Relaxed structures from a DFT study of the aqueous equilibrium [VOCl(H2O)4]⁺ + Cl⁻ ⇌ [VOCl2(H2O)3] + H2O

They can include metastable forms and fragments. Learned potentials proposed many of the starting structures.

A dissolved species (2 Cl, 6 H, 4 O and 1 V atoms, doublet), relaxed in B3LYP-D4 in a continuum of water:
13
pbc="F F F"
V 0.414 0.365 -0.607
Cl 0.353 2.112 0.988
Cl 0.101 -1.78 -1.548
O 2.128 -0.346 0.328
O -0.603 -0.739 1.197
O -1.556 0.809 -1.105
O 1.113 1.111 -1.816
H -1.199 -1.47 0.969
H -2.046 1.382 -0.49
H -1.102 -0.17 1.805
H 2.241 -1.311 0.356
H 2.294 -0.021 1.23
H -2.138 0.056 -1.307

A dissolved species (2 Cl, 4 H, 3 O and 1 V atoms, doublet), relaxed in B3LYP-D4 in a continuum of water:
10
pbc="F F F"
V -0.197 -0.109 -0.345
Cl -0.191 -1.911 1.113
Cl 0.526 2.085 -0.535
O 1.741 -0.628 -0.77
O -1.711 0.641 0.819
O -0.955 -0.518 -1.665
H 2.163 -1.38 -0.32
H 2.417 0.058 -0.905
H -2.014 0.168 1.613
H -1.78 1.594 0.995

A dissolved species (2 Cl, 6 H, 4 O and 1 V atoms, doublet), relaxed in B3LYP-D4 in a continuum of water:
13
pbc="F F F"
V -0.036 -0.35 -0.886
Cl -1.829 0.721 -1.95
Cl -1.175 -2.386 -0.62
O 0.94 -0.687 -2.088
O 1.397 -0.913 0.582
O -1.032 0.12 1.156
O 0.682 1.588 -0.483
H -1.291 1.043 1.306
H 1.933 -1.697 0.376
H -1.831 -0.405 1.327
H 0.04 2.316 -0.531
H 1.024 -1.062 1.468
H 1.179 1.71 0.344

A dissolved species with 12 outer waters (2 Cl, 30 H, 16 O and 1 V atoms, doublet), relaxed in B3LYP-D4 in a continuum of water:
49
pbc="F F F"
V 2.643 0.449 -0.095
Cl 2.159 2.803 -0.069
Cl 2.666 -1.962 -0.344
O 2.924 0.623 -2.145
O 1.737 0.21 1.695
O 0.435 0.352 -0.825
O 4.16 0.574 0.354
H 1.207 0.957 2.114
H 0.336 0.815 -1.684
H 1.233 -0.63 1.918
H -0.082 -0.489 -0.912
H 2.32 1.288 -2.549
H 2.733 -0.211 -2.673
O -0.743 4.147 -0.742
H 0.165 3.786 -0.713
H -0.957 4.211 -1.685
O 0.079 -3.664 0.306
H 0.069 -4.632 0.268
H 0.955 -3.387 -0.029
O -2.286 -1.159 3.028
H -2.667 -0.886 2.155
H -2.857 -1.868 3.36
O 2.267 -1.563 -3.513
H 1.283 -1.485 -3.613
H 2.382 -2.177 -2.766
O 0.326 -1.898 2.475
H 0.217 -2.602 1.8
H -0.596 -1.631 2.698
O -1.285 -1.727 -1.101
H -0.946 -2.506 -0.606
H -2.003 -1.331 -0.556
O -0.47 -1.334 -3.727
H -0.829 -1.477 -2.82
H -0.684 -0.411 -3.932
O -1.428 1.801 0.593
H -0.719 1.291 0.13
H -1.429 2.664 0.121
O 0.698 1.914 -3.119
H 0.471 2.849 -2.999
H 0.429 1.695 -4.024
O 0.188 2.026 2.821
H -0.288 1.578 3.561
H -0.467 2.052 2.084
O -1.27 0.712 4.778
H -1.681 0.025 4.202
H -0.712 0.218 5.398
O -3.061 -0.348 0.541
H -3.994 -0.201 0.325
H -2.624 0.542 0.512
